Relaxed crystal structures

K3VF6 (R-3m), relaxed in r2SCAN+U:
{"group": "R-3m", "cell": {"a": 5.906, "c": 17.441}, "sites": [["K", "3a", 0, 0, 0], ["K", "6c", 0, 0, 0.2189], ["V", "3b", 0, 0, 0.5], ["F", "18h", 0.1563, 0.8437, 0.5633]]}

NbVF7 (Cmcm), relaxed in r2SCAN+U:
{"group": "Cmcm", "cell": {"a": 5.791, "b": 8.838, "c": 9.732}, "sites": [["V", "4a", 0, 0, 0], ["Nb", "4c", 0, 0.3622, 0.25], ["F", "8f", 0, 0.1812, 0.1283], ["F", "16h", 0.2525, 0.3988, 0.1176], ["F", "4c", 0, 0.5757, 0.25]]}

ZrVF6 (P-31m), relaxed in r2SCAN+U:
{"group": "P-31m", "cell": {"a": 4.986, "c": 5.766}, "sites": [["V", "1a", 0, 0, 0], ["Zr", "1b", 0, 0, 0.5], ["F", "6k", 0.2992, 0, 0.2614]]}

TiVF6 (Fm-3m), relaxed in PBE0:
{"group": "Fm-3m", "cell": {"a": 7.843}, "sites": [["V", "4a", 0, 0, 0], ["Ti", "4b", 0.5, 0.5, 0.5], ["F", "24e", 0.262, 0, 0]]}

AgVF7 (Cmcm), relaxed in r2SCAN+U:
{"group": "Cmcm", "cell": {"a": 5.714, "b": 9.849, "c": 9.244}, "sites": [["Ag", "4a", 0, 0, 0], ["V", "4c", 0, 0.3585, 0.25], ["F", "8f", 0, 0.2151, 0.1286], ["F", "16h", 0.2497, 0.392, 0.1177], ["F", "4c", 0, 0.5384, 0.25]]}

AgVF7 (Cmcm), relaxed in r2SCAN+U:
{"group": "Cmcm", "cell": {"a": 6.231, "b": 11.213, "c": 8.345}, "sites": [["Ag", "4c", 0, 0.8235, 0.25], ["V", "4c", 0, 0.1865, 0.25], ["F", "4c", 0, 0.0215, 0.25], ["F", "8g", 0.2816, 0.1439, 0.25], ["F", "8g", 0.1741, 0.3358, 0.25], ["F", "8f", 0, 0.2011, 0.0386]]}

AgVF7 (C2/c), relaxed in r2SCAN:
{"group": "C2/c", "cell": {"a": 6.292, "b": 10.929, "c": 8.536, "beta": 95.9}, "sites": [["Ag", "4e", 0, 0.132, 0.25], ["V", "4e", 0, 0.8257, 0.25], ["F", "4e", 0, 0.6648, 0.25], ["F", "8f", 0.045, 0.1587, 0.9557], ["F", "8f", 0.1814, 0.0259, 0.745], ["F", "8f", 0.2106, 0.2838, 0.2655]]}

Ag3V2F14 (R-3), relaxed in r2SCAN+U:
{"group": "R-3", "cell": {"a": 7.424, "c": 19.487}, "sites": [["Ag", "9d", 0.5, 0, 0.5], ["V", "3a", 0, 0, 0], ["V", "3b", 0, 0, 0.5], ["F", "6c", 0, 0, 0.1833], ["F", "18f", 0.043, 0.2146, 0.9469], ["F", "18f", 0.0617, 0.2226, 0.4483]]}
